Relaxed point defects in ZrSb2O7 (C2/c)

Each is one defect in a periodic cell, named by the atoms that it adds and removes. Nearby atoms may have rearranged, and its site needn't be the most stable one. Unless it was free, the lattice is the bulk crystal's, which may come from another functional.

One interstitial Sb atom (O56Sb17Zr8, charge +4, atomic moments summing to 0.9 μB), loosely relaxed in r2SCAN:
81
Lattice="8.5141 2.4146 5.7989 9.299 2.4146 -5.2544 0.3925 9.6582 -5.5267" pbc="T T T"
O 8.225 11.602 -8.718
O 6.926 9.366 -8.059
Sb 7.712 10.936 -6.997
O 9.426 5.208 -6.661
O 9.39 10.055 -6.635
O 4.108 9.119 -6.454
Sb 11.061 10.936 -6.264
O 13.011 11.622 -6.161
O 8.034 7.679 -6.007
O 6.773 5.098 -5.352
O 6.774 10.046 -5.379
Zr 4.856 6.114 -5.346
O 15.64 12.427 -5.157
O 11.839 9.399 -5.1
O 1.592 9.265 -4.872
O 10.551 6.871 -4.606
O 10.483 11.738 -4.612
Sb 7.524 3.501 -4.286
O 5.607 7.721 -4.326
Sb 7.551 8.528 -4.348
O 14.544 10.141 -4.055
O 9.237 9.337 -3.915
Sb 16.336 11.139 -3.884
O 9.147 4.434 -3.777
O 3.876 5.273 -3.707
Sb 2.023 6.114 -3.687
O 3.902 10.108 -3.73
Sb 10.859 3.567 -3.518
Sb 10.868 8.417 -3.52
O 8.037 6.914 -3.403
O 12.853 7.764 -3.411
O 12.883 12.501 -3.428
O 7.962 11.586 -3.15
O 16.803 9.35 -2.82
Zr 4.597 3.561 -2.697
O 6.538 4.471 -2.749
O 2.733 7.59 -2.589
Zr 4.687 8.59 -2.613
O 6.665 9.307 -2.611
O 11.681 5.102 -2.389
Zr 13.627 6.143 -2.357
Zr 13.478 10.743 -2.403
O 15.566 6.884 -2.303
O 11.563 9.928 -2.334
O 1.41 5.151 -2.165
Sb 7.255 6.115 -1.901
O 10.331 7.578 -1.858
O 10.337 2.838 -1.823
O 5.379 1.984 -1.58
O 5.349 6.802 -1.623
Sb 7.338 10.878 -1.482
O 14.312 4.334 -1.376
O 14.296 9.107 -1.329
Sb 16.221 8.422 -1.079
O 8.975 9.965 -1.065
Sb 1.8 3.67 -0.991
O 3.766 4.385 -0.937
O 8.993 5.356 -0.856
Sb 10.851 6.047 -0.851
Sb 10.639 10.86 -0.716
O 12.678 6.749 -0.609
O 7.67 2.852 -0.409
O 16.607 5.203 -0.157
O 7.635 7.554 -0.128
Zr 4.357 1.182 0.029
O 2.469 2.102 0.115
Zr 4.437 6.098 0.083
Zr 13.29 3.712 0.299
O 6.562 5.152 0.433
O 11.383 9.321 0.425
O 11.382 4.56 0.453
Sb 8.329 6.059 0.908
O 10.123 6.857 0.927
O 5.108 2.829 1.188
Sb 7.003 3.347 1.297
O 14.084 5.256 1.416
O 8.764 4.353 1.726
O 8.831 9.299 1.68
Sb 10.594 3.486 2.093
O 11.193 5.091 3.172
O 9.922 2.757 3.708

O in place of one Zr atom (O57Sb16Zr7, charge -2), loosely relaxed in r2SCAN:
80
Lattice="8.5141 2.4146 5.7989 9.299 2.4146 -5.2544 0.3925 9.6582 -5.5267" pbc="T T T"
O 8.137 11.681 -8.555
O 7.025 9.357 -8.115
O 10.709 12.41 -7.419
Sb 7.802 10.826 -6.863
O 9.372 5.136 -6.665
O 9.514 9.998 -6.625
O 4.093 8.935 -6.371
Sb 11.16 10.927 -6.282
O 13.075 11.6 -6.168
O 8.068 7.476 -5.908
O 6.722 5.057 -5.402
O 6.932 9.827 -5.434
Zr 13.762 8.519 -5.104
O 11.847 9.378 -5.129
O 15.688 12.368 -5.097
Zr 13.768 13.266 -5.107
O 1.611 9.233 -4.905
O 10.437 6.977 -4.653
O 10.62 11.729 -4.615
O 5.599 7.627 -4.35
Sb 7.56 8.385 -4.294
Sb 7.463 3.55 -4.191
O 14.455 10.141 -4.016
O 9.211 9.29 -3.853
Sb 16.392 10.804 -3.937
O 9.143 4.386 -3.84
Sb 1.956 5.997 -3.757
O 3.925 5.294 -3.728
Sb 10.887 3.554 -3.575
O 12.806 7.611 -3.454
Sb 10.898 8.433 -3.501
O 3.858 10.234 -3.542
O 12.881 12.562 -3.352
O 7.889 6.884 -3.128
O 16.739 9.229 -2.865
Zr 4.644 8.609 -2.8
O 2.744 7.527 -2.654
O 2.731 2.714 -2.607
Zr 4.59 3.757 -2.599
O 6.566 4.551 -2.609
Zr 13.388 5.805 -2.551
O 6.611 9.348 -2.623
O 15.408 6.86 -2.438
O 11.643 9.919 -2.382
O 11.49 5.125 -2.322
Zr 13.617 10.979 -2.178
O 1.419 5.138 -2.138
O 10.367 12.42 -1.863
O 10.335 7.624 -1.845
O 5.366 6.796 -1.575
Sb 7.296 6.113 -1.481
Sb 7.316 10.88 -1.483
O 5.464 2.102 -1.367
O 14.305 9.149 -1.353
O 14.271 4.358 -1.31
Sb 16.189 8.379 -1.224
O 8.972 5.245 -1.073
O 9.008 10.037 -1.13
Sb 1.738 3.625 -0.96
O 3.68 4.44 -0.921
O 12.661 6.739 -0.752
Sb 10.707 10.874 -0.757
Sb 10.674 6.087 -0.736
O 7.78 2.769 -0.317
O 7.661 7.637 -0.349
O 4.79 1.953 -0.105
O 16.53 5.147 -0.047
O 6.432 5.157 0.137
O 2.369 2.239 0.245
Zr 13.293 8.496 0.288
O 11.439 4.532 0.411
O 11.338 9.277 0.403
O 5.209 2.986 0.908
O 10.158 6.852 0.938
Sb 7.201 3.628 1.276
O 14.04 5.255 1.546
O 8.866 4.469 1.688
O 8.776 9.252 1.683
Sb 10.552 3.598 2.048
O 7.416 2.068 2.393

O in place of one Zr atom (O57Sb16Zr7, charge -4), loosely relaxed in r2SCAN:
80
Lattice="8.5141 2.4146 5.7989 9.299 2.4146 -5.2544 0.3925 9.6582 -5.5267" pbc="T T T"
O 7.042 9.371 -8.1
Sb 7.735 10.888 -6.884
O 4.947 10.462 -6.807
O 9.403 5.172 -6.628
O 9.467 10.061 -6.646
Sb 11.135 10.939 -6.308
O 4.097 8.386 -6.157
O 13.055 11.615 -6.173
O 8.12 7.537 -5.852
O 6.736 5.14 -5.355
O 6.995 9.953 -5.321
Zr 13.78 8.558 -5.077
O 11.835 9.399 -5.144
O 15.677 12.392 -5.082
O 1.594 9.268 -4.93
O 10.531 11.752 -4.663
O 10.51 6.951 -4.614
O 5.657 7.621 -4.261
Sb 7.56 8.436 -4.255
Sb 7.474 3.61 -4.205
O 14.451 10.18 -3.967
O 9.181 4.424 -3.857
Sb 16.376 10.821 -3.895
O 9.234 9.303 -3.841
O 3.917 5.306 -3.723
Sb 1.934 5.93 -3.72
Sb 10.925 3.581 -3.583
O 3.828 10.117 -3.574
Sb 10.913 8.455 -3.504
O 12.82 12.515 -3.514
O 12.82 7.707 -3.43
O 7.803 2.086 -3.053
O 7.914 6.929 -3.076
O 16.783 9.278 -2.81
Zr 4.651 8.595 -2.75
O 2.724 2.729 -2.644
Zr 4.611 3.729 -2.603
O 6.568 4.56 -2.571
O 2.726 7.512 -2.647
O 6.618 9.377 -2.597
Zr 13.478 5.916 -2.538
O 11.596 9.959 -2.409
O 11.56 5.142 -2.325
O 15.487 6.945 -2.308
O 1.424 5.139 -2.066
Zr 13.569 11.128 -2.115
O 10.328 2.786 -1.906
O 10.332 7.636 -1.858
O 10.586 12.403 -1.802
O 5.412 1.905 -1.714
O 5.379 6.828 -1.543
Sb 7.291 10.912 -1.47
Sb 7.312 6.128 -1.446
O 14.276 4.364 -1.327
O 14.364 9.238 -1.333
Sb 16.209 8.436 -1.166
O 9.004 5.275 -1.081
O 8.958 10.027 -1.113
Sb 1.79 3.603 -0.935
O 3.719 4.445 -0.916
Sb 10.716 6.121 -0.731
O 12.641 6.848 -0.693
Sb 10.667 10.791 -0.722
O 7.655 2.851 -0.359
O 7.657 7.654 -0.309
O 16.533 5.181 -0.047
O 2.46 2.211 0.223
O 6.429 5.211 0.174
Zr 13.208 8.708 0.252
Zr 13.366 3.66 0.402
O 11.422 4.542 0.392
O 11.147 9.145 0.408
O 10.117 6.777 0.979
O 5.239 3.023 1.177
Sb 7.092 3.604 1.319
O 14.054 5.316 1.47
O 8.811 4.426 1.704
O 8.774 9.238 1.72
Sb 10.514 3.592 2.024
O 7.548 2.115 2.48

O in place of one Zr atom (O57Sb16Zr7, charge -6), loosely relaxed in r2SCAN:
80
Lattice="8.5141 2.4146 5.7989 9.299 2.4146 -5.2544 0.3925 9.6582 -5.5267" pbc="T T T"
O 8.27 11.694 -8.593
O 7.08 9.348 -8.151
O 10.622 12.333 -7.24
Sb 7.682 10.925 -6.897
O 9.237 5.168 -6.603
O 9.39 10.031 -6.589
O 4.055 9.076 -6.409
Sb 11.129 10.775 -6.209
O 13.027 11.552 -6.119
O 8.069 7.551 -5.894
O 6.834 9.888 -5.439
O 6.731 5.104 -5.33
Zr 13.737 13.272 -5.191
O 11.856 9.304 -5.088
O 15.673 12.374 -5.141
O 1.497 9.149 -4.882
O 10.549 11.652 -4.584
O 10.423 6.946 -4.504
O 5.601 7.614 -4.345
Sb 7.517 8.47 -4.306
Sb 7.465 3.551 -4.197
O 14.498 10.103 -3.987
Sb 16.397 10.797 -3.983
O 9.188 9.334 -3.856
O 9.173 4.322 -3.831
Sb 1.971 5.969 -3.8
O 3.918 5.268 -3.747
Sb 10.888 8.476 -3.473
O 12.889 12.434 -3.478
Sb 10.818 3.351 -3.384
O 3.735 9.907 -3.426
O 12.768 7.694 -3.344
O 7.916 6.941 -3.181
O 16.776 9.28 -2.846
Zr 13.412 5.798 -2.714
Zr 4.656 8.401 -2.69
O 6.608 4.566 -2.61
O 2.703 7.486 -2.616
O 6.607 9.353 -2.634
Zr 4.654 3.49 -2.506
O 11.617 9.977 -2.362
O 11.503 5.032 -2.338
O 15.476 6.957 -2.302
O 1.34 5.234 -2.192
Zr 13.665 11.051 -2.15
O 10.353 7.653 -1.808
O 5.472 1.896 -1.698
Sb 7.361 6.181 -1.53
O 5.469 6.861 -1.466
Sb 7.286 10.899 -1.509
O 14.243 4.318 -1.393
O 14.263 9.225 -1.283
O 9.029 5.265 -1.178
Sb 16.142 8.462 -1.212
O 9.004 10.101 -1.2
O 3.964 4.709 -1.122
Sb 1.648 3.679 -0.957
Sb 10.729 6.063 -0.785
O 12.666 6.698 -0.76
Sb 10.711 10.902 -0.744
O 7.766 7.733 -0.417
O 7.694 2.831 -0.303
O 16.501 5.163 -0.083
O 6.743 5.381 0.182
O 11.42 4.441 0.285
Zr 4.682 5.806 0.305
O 2.306 1.84 0.35
Zr 13.33 8.337 0.374
O 11.383 9.303 0.392
O 3.559 2.488 0.709
O 5.296 3.688 0.923
O 10.171 6.828 0.878
Sb 7.196 3.735 1.311
O 14.087 5.266 1.424
O 8.794 9.243 1.591
O 8.916 4.454 1.687
Sb 10.583 3.537 1.996
O 7.275 2.098 2.342
O 11.425 5.048 2.856
O 9.953 2.79 3.653

O in place of one Zr atom (O57Sb16Zr7, charge -1, atomic moments summing to 0.9 μB), loosely relaxed in r2SCAN:
80
Lattice="8.5141 2.4146 5.7989 9.299 2.4146 -5.2544 0.3925 9.6582 -5.5267" pbc="T T T"
O 8.123 11.688 -8.544
O 7.01 9.362 -8.107
Sb 7.833 10.792 -6.878
O 9.374 5.139 -6.673
O 9.532 9.979 -6.624
O 4.099 8.905 -6.377
Sb 11.163 10.939 -6.297
O 13.081 11.595 -6.165
O 8.065 7.509 -5.899
O 6.716 5.071 -5.407
O 6.935 9.861 -5.405
Zr 13.737 8.556 -5.14
O 11.837 9.385 -5.133
O 15.696 12.363 -5.1
Zr 13.786 13.262 -5.101
O 1.583 9.244 -4.923
O 10.466 6.956 -4.65
O 10.603 11.746 -4.639
O 5.616 7.646 -4.344
Sb 7.571 8.386 -4.264
Sb 7.466 3.561 -4.2
O 14.465 10.138 -4.03
O 9.218 9.294 -3.85
Sb 16.394 10.797 -3.949
O 9.15 4.394 -3.845
Sb 1.94 6.004 -3.762
O 3.92 5.309 -3.736
Sb 10.898 3.562 -3.596
O 3.84 10.163 -3.587
O 12.827 7.628 -3.454
Sb 10.897 8.423 -3.504
O 12.883 12.558 -3.358
O 7.895 6.87 -3.122
O 16.746 9.245 -2.851
Zr 4.646 8.615 -2.779
O 2.742 2.721 -2.623
Zr 4.581 3.801 -2.628
O 6.57 4.537 -2.609
O 2.744 7.522 -2.65
O 6.622 9.353 -2.627
Zr 13.423 5.946 -2.394
O 15.431 6.865 -2.449
O 11.632 9.912 -2.385
O 11.539 5.126 -2.334
Zr 13.602 10.962 -2.21
O 1.431 5.142 -2.134
O 10.321 2.762 -1.909
O 10.368 12.417 -1.882
O 10.35 7.603 -1.848
O 5.375 6.76 -1.587
Sb 7.298 6.097 -1.48
Sb 7.316 10.886 -1.491
O 14.313 9.14 -1.361
O 14.27 4.344 -1.323
O 5.329 2.07 -1.227
Sb 16.203 8.399 -1.209
O 8.965 5.21 -1.078
O 9 10.033 -1.143
Sb 1.746 3.618 -0.975
O 3.695 4.416 -0.913
Sb 10.692 10.879 -0.762
Sb 10.656 6.067 -0.733
O 12.655 6.766 -0.706
O 7.662 7.618 -0.351
O 7.717 2.764 -0.34
O 16.517 5.152 -0.054
O 4.829 1.869 0.022
O 6.414 5.132 0.143
O 2.389 2.187 0.172
Zr 13.29 8.579 0.302
O 11.45 4.537 0.402
O 11.326 9.289 0.41
O 5.148 2.892 0.888
O 10.146 6.862 0.929
Sb 7.236 3.667 1.276
O 14.05 5.246 1.554
O 8.895 4.493 1.671
O 8.762 9.267 1.685
Sb 10.565 3.601 2.038
O 7.385 2.079 2.363

O in place of one Zr atom (O57Sb16Zr7, charge -3, atomic moments summing to 0.9 μB), loosely relaxed in r2SCAN:
80
Lattice="8.5141 2.4146 5.7989 9.299 2.4146 -5.2544 0.3925 9.6582 -5.5267" pbc="T T T"
O 7.017 9.381 -8.103
O 4.885 10.681 -6.929
Sb 7.809 10.845 -6.877
O 9.413 5.155 -6.636
O 9.508 10.015 -6.617
Sb 11.165 10.93 -6.287
O 4.122 8.45 -6.214
O 13.067 11.623 -6.156
O 8.104 7.527 -5.862
O 6.731 5.122 -5.354
O 6.924 9.896 -5.398
Zr 13.794 8.498 -5.06
O 11.855 9.388 -5.136
O 15.669 12.379 -5.078
O 1.614 9.262 -4.929
O 10.5 6.947 -4.63
O 10.553 11.75 -4.646
O 5.637 7.626 -4.275
Sb 7.549 8.423 -4.261
Sb 7.478 3.601 -4.193
O 14.45 10.147 -3.961
O 9.214 9.305 -3.861
Sb 16.374 10.816 -3.908
O 9.179 4.41 -3.843
O 3.91 5.371 -3.744
Sb 1.906 5.966 -3.729
Sb 10.921 3.574 -3.576
O 3.838 10.119 -3.574
Sb 10.895 8.448 -3.517
O 12.842 12.511 -3.451
O 12.804 7.693 -3.42
O 7.904 6.922 -3.084
O 7.795 2.063 -3.037
O 16.783 9.289 -2.804
O 2.742 2.751 -2.661
Zr 4.586 3.871 -2.653
O 2.724 7.524 -2.651
Zr 4.647 8.588 -2.735
O 6.577 4.557 -2.573
O 6.611 9.372 -2.606
Zr 13.477 5.912 -2.52
O 11.598 9.946 -2.413
O 11.561 5.131 -2.316
O 15.495 6.94 -2.309
Zr 13.591 11.038 -2.163
O 1.45 5.141 -2.079
O 10.329 2.763 -1.898
O 10.327 7.639 -1.862
O 10.59 12.427 -1.798
O 5.419 1.982 -1.573
O 5.367 6.786 -1.542
Sb 7.292 10.901 -1.463
Sb 7.315 6.129 -1.446
O 14.365 9.216 -1.355
O 14.276 4.364 -1.303
Sb 16.225 8.411 -1.164
O 9.005 5.272 -1.076
O 8.965 10.029 -1.12
Sb 1.789 3.594 -0.945
O 3.723 4.423 -0.904
Sb 10.71 6.127 -0.733
O 12.635 6.846 -0.674
Sb 10.665 10.812 -0.74
O 7.643 2.813 -0.351
O 7.653 7.66 -0.321
O 16.53 5.16 -0.029
O 2.451 2.202 0.223
O 6.447 5.195 0.174
Zr 13.205 8.713 0.229
Zr 13.363 3.666 0.412
O 11.429 4.543 0.404
O 11.165 9.19 0.403
O 10.121 6.807 0.974
O 5.236 3.036 1.185
Sb 7.104 3.598 1.327
O 14.045 5.278 1.55
O 8.814 4.425 1.696
O 8.75 9.269 1.722
Sb 10.517 3.608 2.026
O 7.531 2.091 2.471

O in place of one Sb atom (O57Sb15Zr8, charge -1), loosely relaxed in r2SCAN:
80
Lattice="8.5141 2.4146 5.7989 9.299 2.4146 -5.2544 0.3925 9.6582 -5.5267" pbc="T T T"
O 8.256 11.708 -8.624
O 6.988 9.306 -8.052
Sb 7.719 10.875 -6.986
O 9.402 5.209 -6.632
O 9.413 10.037 -6.65
O 4.174 9.188 -6.426
Sb 11.104 10.895 -6.3
O 13.033 11.528 -6.138
O 8.05 7.613 -5.892
O 6.775 5.138 -5.396
O 6.813 9.944 -5.4
Zr 4.915 10.827 -5.325
Zr 13.678 8.495 -5.16
Zr 13.926 13.255 -5.16
O 11.769 9.343 -5.119
O 1.566 9.336 -4.948
O 15.581 12.293 -4.875
O 10.51 6.863 -4.64
O 10.562 11.691 -4.631
O 5.518 7.652 -4.39
Sb 7.522 3.567 -4.246
Sb 7.5 8.38 -4.229
O 14.478 10.011 -4.016
Sb 16.43 10.82 -3.958
O 9.186 4.458 -3.852
O 9.194 9.247 -3.854
Sb 1.975 6.004 -3.769
O 3.909 5.268 -3.701
O 3.863 10.102 -3.718
Sb 10.878 3.616 -3.516
Sb 10.872 8.371 -3.498
O 12.8 7.68 -3.442
O 12.855 12.524 -3.403
O 7.863 6.823 -3.153
O 6.514 9.305 -2.82
O 16.796 9.282 -2.849
O 8.252 11.617 -2.821
O 2.718 2.715 -2.65
Zr 4.651 3.611 -2.639
O 6.596 4.51 -2.616
O 2.708 7.519 -2.645
Zr 4.747 8.542 -2.584
O 11.534 5.188 -2.416
O 15.525 6.941 -2.372
Zr 13.585 10.868 -2.385
Zr 13.564 6.008 -2.276
O 11.602 9.956 -2.345
O 1.442 5.178 -2.123
O 10.363 2.783 -1.871
O 10.285 7.62 -1.83
O 5.375 6.759 -1.593
O 7.873 11.096 -1.65
O 5.395 1.976 -1.534
Sb 7.308 6.072 -1.489
O 13.941 4.342 -1.382
O 14.284 9.159 -1.327
Sb 16.231 8.486 -1.192
O 8.847 10.231 -1.157
O 8.967 5.191 -1.058
Sb 1.795 3.638 -1.021
O 3.735 4.352 -0.918
Sb 10.668 6.053 -0.739
O 12.583 6.812 -0.662
Sb 10.769 10.957 -0.744
O 7.645 7.603 -0.371
O 7.716 2.688 -0.233
O 16.5 5.413 -0.242
O 2.552 2.12 0.128
O 6.364 5.117 0.115
O 11.423 4.535 0.397
Zr 13.342 8.463 0.401
O 11.364 9.374 0.367
O 10.132 6.882 0.91
O 5.313 2.792 1.274
Sb 7.105 3.689 1.264
O 14.094 5.318 1.462
O 8.816 9.275 1.623
O 8.813 4.387 1.721
Sb 10.569 3.58 1.969
O 10.045 2.825 3.675

O in place of one Sb atom (O57Sb15Zr8, charge -3), loosely relaxed in r2SCAN:
80
Lattice="8.5141 2.4146 5.7989 9.299 2.4146 -5.2544 0.3925 9.6582 -5.5267" pbc="T T T"
O 7.015 9.321 -8.047
O 10.741 12.406 -7.43
Sb 7.713 10.91 -7.008
O 9.419 10.068 -6.677
O 9.37 5.172 -6.63
O 4.165 9.164 -6.436
Sb 11.136 10.878 -6.283
O 13.031 11.487 -6.04
O 8.085 7.625 -5.861
Zr 4.774 6.202 -5.419
O 6.835 9.952 -5.407
O 6.737 5.262 -5.322
Zr 4.929 10.831 -5.28
O 11.827 9.292 -5.091
O 1.447 9.388 -5.055
Zr 13.756 8.431 -5.014
O 15.578 12.197 -4.892
O 10.591 11.72 -4.65
O 10.513 6.799 -4.615
Sb 7.311 3.597 -4.301
O 5.538 7.699 -4.329
Sb 7.54 8.412 -4.195
O 9.072 4.353 -4.014
O 9.29 9.185 -3.915
O 14.529 9.972 -3.933
Sb 16.454 10.806 -3.918
O 3.765 9.945 -3.846
O 3.943 5.34 -3.678
Sb 2.005 6.006 -3.748
Sb 10.817 3.599 -3.55
Sb 10.955 8.312 -3.493
O 12.909 12.547 -3.45
O 12.879 7.593 -3.349
O 8.187 11.55 -3.276
O 7.772 2.059 -3.187
O 7.893 6.86 -3.102
O 6.586 9.345 -2.787
O 16.845 9.293 -2.799
O 2.752 2.773 -2.64
O 6.618 4.544 -2.597
O 2.73 7.524 -2.617
Zr 4.665 3.784 -2.465
Zr 4.772 8.706 -2.492
O 11.539 5.169 -2.444
O 11.673 9.932 -2.373
Zr 13.562 10.943 -2.399
O 15.627 6.923 -2.327
O 1.451 5.165 -2.109
Zr 13.819 5.822 -2.031
O 10.35 7.646 -1.799
O 8.111 11.422 -1.796
O 13.706 3.908 -1.62
O 5.372 1.995 -1.467
Sb 7.324 6.089 -1.45
O 5.391 6.762 -1.519
O 8.896 10.327 -1.426
O 14.314 9.207 -1.308
Sb 16.22 8.515 -1.159
O 9.015 5.216 -1.123
Sb 1.775 3.598 -1.016
O 3.664 4.356 -0.787
Sb 10.731 6.046 -0.767
Sb 10.715 10.975 -0.814
O 12.662 6.765 -0.623
O 7.724 2.76 -0.348
O 7.714 7.572 -0.302
O 15.224 5.207 -0.2
O 2.528 2.077 0.112
O 6.412 5.06 0.15
O 11.479 4.528 0.342
Zr 13.672 3.712 0.37
O 11.343 9.411 0.386
O 10.212 6.891 0.897
O 5.31 2.789 1.324
Sb 7.229 3.58 1.315
O 8.902 4.481 1.624
O 8.841 9.273 1.632
O 13.864 5.277 1.745
Sb 10.628 3.639 1.923
O 10.128 2.876 3.605

O in place of one Sb atom (O57Sb15Zr8, charge -5), loosely relaxed in r2SCAN:
80
Lattice="8.5141 2.4146 5.7989 9.299 2.4146 -5.2544 0.3925 9.6582 -5.5267" pbc="T T T"
O 8.261 11.604 -8.64
O 6.998 9.311 -8.09
O 10.823 12.39 -7.378
Sb 7.736 10.842 -6.99
O 9.363 5.205 -6.57
O 9.427 9.997 -6.588
O 4.167 9.22 -6.396
Sb 11.133 10.844 -6.258
O 13.026 11.553 -6.153
O 8.077 7.468 -5.791
O 6.792 9.786 -5.502
Zr 13.879 13.272 -5.186
O 11.84 9.323 -5.082
O 15.527 12.285 -4.892
O 1.706 9.387 -4.844
O 10.6 6.905 -4.619
O 10.541 11.674 -4.621
Sb 7.798 3.436 -4.379
O 5.551 7.563 -4.333
Sb 7.487 8.381 -4.213
O 14.48 9.958 -3.974
Sb 16.376 10.815 -3.988
O 9.408 4.439 -3.781
Sb 1.959 5.962 -3.766
O 9.164 9.276 -3.848
O 3.897 5.292 -3.72
O 4.028 10.128 -3.64
Sb 10.87 8.451 -3.473
Sb 11.075 3.647 -3.432
O 12.819 12.532 -3.439
O 7.843 6.776 -3.189
O 12.747 7.818 -3.197
O 16.846 9.335 -2.841
Zr 4.721 3.619 -2.665
O 6.515 9.177 -2.731
O 2.691 7.488 -2.641
O 6.474 4.561 -2.466
O 15.648 7.032 -2.531
Zr 4.746 8.406 -2.519
O 11.659 5.225 -2.332
O 11.592 10.005 -2.339
Zr 13.552 10.958 -2.338
O 1.372 5.131 -2.138
Zr 13.77 6.237 -2.024
O 10.211 7.617 -1.872
Sb 7.274 6.093 -1.498
O 8.065 11.047 -1.483
O 5.404 1.98 -1.427
O 5.327 6.759 -1.435
O 13.993 4.466 -1.344
Sb 16.203 8.501 -1.255
O 14.302 9.361 -1.32
O 8.95 5.215 -1.096
Sb 1.804 3.614 -1.002
O 3.648 4.463 -1.032
O 9.002 10.166 -0.876
Sb 10.64 6.058 -0.778
Sb 10.783 11.022 -0.698
O 12.44 6.874 -0.597
O 7.775 2.795 -0.467
O 16.777 5.001 -0.43
O 7.668 7.628 -0.391
O 14.901 7.332 -0.239
O 2.655 2.145 0.143
O 6.518 5.192 0.142
Zr 4.486 5.727 0.338
Zr 13.281 8.523 0.346
O 11.345 4.504 0.352
O 11.341 9.366 0.396
Zr 4.789 1.496 0.526
O 10.09 6.859 0.895
O 4.839 3.566 1.061
Sb 7.121 3.61 1.154
O 13.85 5.219 1.484
O 6.457 1.931 1.734
O 8.793 4.325 1.705
O 8.783 9.235 1.679
Sb 10.559 3.591 1.97
O 11.2 5.129 3.149
O 9.972 2.803 3.621

O in place of one Sb atom (O57Sb15Zr8, charge -7), loosely relaxed in r2SCAN:
80
Lattice="8.5141 2.4146 5.7989 9.299 2.4146 -5.2544 0.3925 9.6582 -5.5267" pbc="T T T"
O 8.2 11.68 -8.636
O 7.038 9.337 -8.121
O 10.75 12.357 -7.469
Sb 7.75 10.876 -6.994
O 9.353 5.24 -6.623
O 4.348 9.168 -6.514
O 9.432 10.03 -6.546
Sb 11.141 10.861 -6.295
O 12.952 11.574 -6.102
O 8.091 7.658 -5.883
O 6.645 5.317 -5.568
Zr 4.888 10.745 -5.464
O 6.877 9.991 -5.382
O 11.84 9.257 -5.221
O 1.373 9.601 -5.094
O 15.124 11.87 -4.933
O 10.521 6.859 -4.703
O 10.552 11.731 -4.678
O 5.561 7.74 -4.328
Sb 7.731 3.672 -4.249
Sb 7.536 8.413 -4.216
Sb 16.527 10.95 -3.971
O 14.501 9.794 -3.9
O 3.821 9.94 -3.858
O 0.412 6.778 -3.845
O 9.262 9.21 -3.816
O 9.397 4.634 -3.684
O 4.051 5.331 -3.693
Sb 2.151 5.995 -3.735
Sb 10.979 8.345 -3.573
Sb 10.965 3.624 -3.509
O 12.836 7.491 -3.472
O 12.83 12.635 -3.501
O 7.882 6.85 -3.122
O 16.843 9.362 -2.852
O 6.635 9.301 -2.755
O 2.75 2.783 -2.702
O 11.804 9.867 -2.658
Zr 4.763 3.684 -2.627
O 2.806 7.529 -2.596
O 6.617 4.578 -2.502
Zr 13.472 10.953 -2.52
O 11.631 5.212 -2.426
O 15.513 7.015 -2.394
Zr 4.819 8.699 -2.448
Zr 13.721 5.872 -2.314
O 1.51 5.149 -2.133
O 10.377 7.663 -1.868
O 5.395 1.945 -1.582
O 13.718 4.009 -1.646
O 5.431 6.86 -1.504
Sb 7.348 6.092 -1.44
O 14.289 9.357 -1.373
Sb 16.166 8.571 -1.245
Sb 1.829 3.596 -1.065
O 9.061 5.283 -1.095
O 7.527 10.874 -0.981
O 3.735 4.345 -0.926
Sb 10.039 10.903 -0.905
Sb 10.782 6.107 -0.78
O 12.687 6.822 -0.71
O 7.697 2.827 -0.472
O 7.771 7.579 -0.3
O 15.589 4.644 -0.119
O 2.596 2.119 0.078
O 6.457 5.092 0.148
O 8.167 10.16 0.123
Zr 4.514 5.971 0.19
Zr 13.584 3.741 0.326
O 11.428 4.539 0.286
Zr 13.292 8.704 0.271
O 11.379 9.406 0.495
O 10.256 6.919 0.882
O 5.187 2.832 1.145
Sb 7.226 3.541 1.269
O 8.882 4.549 1.547
O 13.854 5.359 1.484
Sb 10.55 3.66 1.908
O 7.559 2.144 2.391
O 10.12 2.917 3.612

O in place of one Sb atom (O57Sb15Zr8, charge -2, atomic moments summing to 0.9 μB), loosely relaxed in r2SCAN:
80
Lattice="8.5141 2.4146 5.7989 9.299 2.4146 -5.2544 0.3925 9.6582 -5.5267" pbc="T T T"
O 7.013 9.313 -8.052
O 10.737 12.418 -7.429
Sb 7.712 10.906 -7.012
O 9.414 10.07 -6.674
O 9.366 5.16 -6.627
O 4.206 9.17 -6.43
Sb 11.119 10.895 -6.283
O 13.026 11.477 -6.038
O 8.085 7.628 -5.877
Zr 4.798 6.168 -5.395
O 6.85 9.959 -5.407
O 6.742 5.244 -5.338
Zr 4.942 10.815 -5.275
Zr 13.689 8.501 -5.081
O 11.782 9.311 -5.076
O 1.444 9.385 -5.066
O 15.581 12.191 -4.904
O 10.499 6.794 -4.611
O 10.57 11.714 -4.631
Sb 7.324 3.588 -4.304
O 5.541 7.695 -4.33
Sb 7.537 8.404 -4.209
O 9.08 4.353 -4.009
O 14.531 9.969 -3.953
O 9.277 9.19 -3.891
O 3.758 9.943 -3.851
Sb 16.462 10.802 -3.93
O 3.933 5.335 -3.668
Sb 1.998 5.997 -3.732
Sb 10.82 3.605 -3.551
Sb 10.938 8.296 -3.48
O 12.874 7.615 -3.372
O 12.921 12.534 -3.449
O 7.777 2.058 -3.179
O 8.108 11.509 -3.174
O 7.906 6.856 -3.124
O 16.838 9.272 -2.825
O 6.581 9.37 -2.816
O 2.746 2.754 -2.635
O 6.614 4.548 -2.606
O 2.724 7.516 -2.601
Zr 4.668 3.764 -2.466
Zr 4.769 8.711 -2.497
O 11.531 5.176 -2.44
Zr 13.581 10.913 -2.411
O 15.623 6.913 -2.34
O 11.652 9.936 -2.336
O 1.426 5.156 -2.103
Zr 13.784 5.84 -2.052
O 10.338 7.642 -1.782
O 8.284 11.541 -1.826
O 13.705 3.927 -1.624
O 5.382 2.003 -1.462
Sb 7.324 6.105 -1.475
O 5.396 6.787 -1.544
O 8.9 10.357 -1.405
O 14.311 9.191 -1.311
Sb 16.225 8.514 -1.169
O 8.994 5.21 -1.089
Sb 1.769 3.595 -1.01
O 3.656 4.372 -0.804
Sb 10.719 6.039 -0.754
Sb 10.791 10.963 -0.77
O 12.658 6.754 -0.618
O 7.737 2.736 -0.305
O 7.717 7.588 -0.327
O 15.294 5.173 -0.207
O 2.537 2.079 0.117
O 6.377 5.098 0.11
O 11.467 4.517 0.348
Zr 13.682 3.714 0.366
O 11.355 9.405 0.387
O 10.203 6.881 0.912
Sb 7.17 3.681 1.249
O 5.347 2.781 1.322
O 8.845 9.274 1.627
O 8.874 4.412 1.694
O 13.871 5.293 1.718
Sb 10.649 3.625 1.935
O 10.142 2.83 3.612
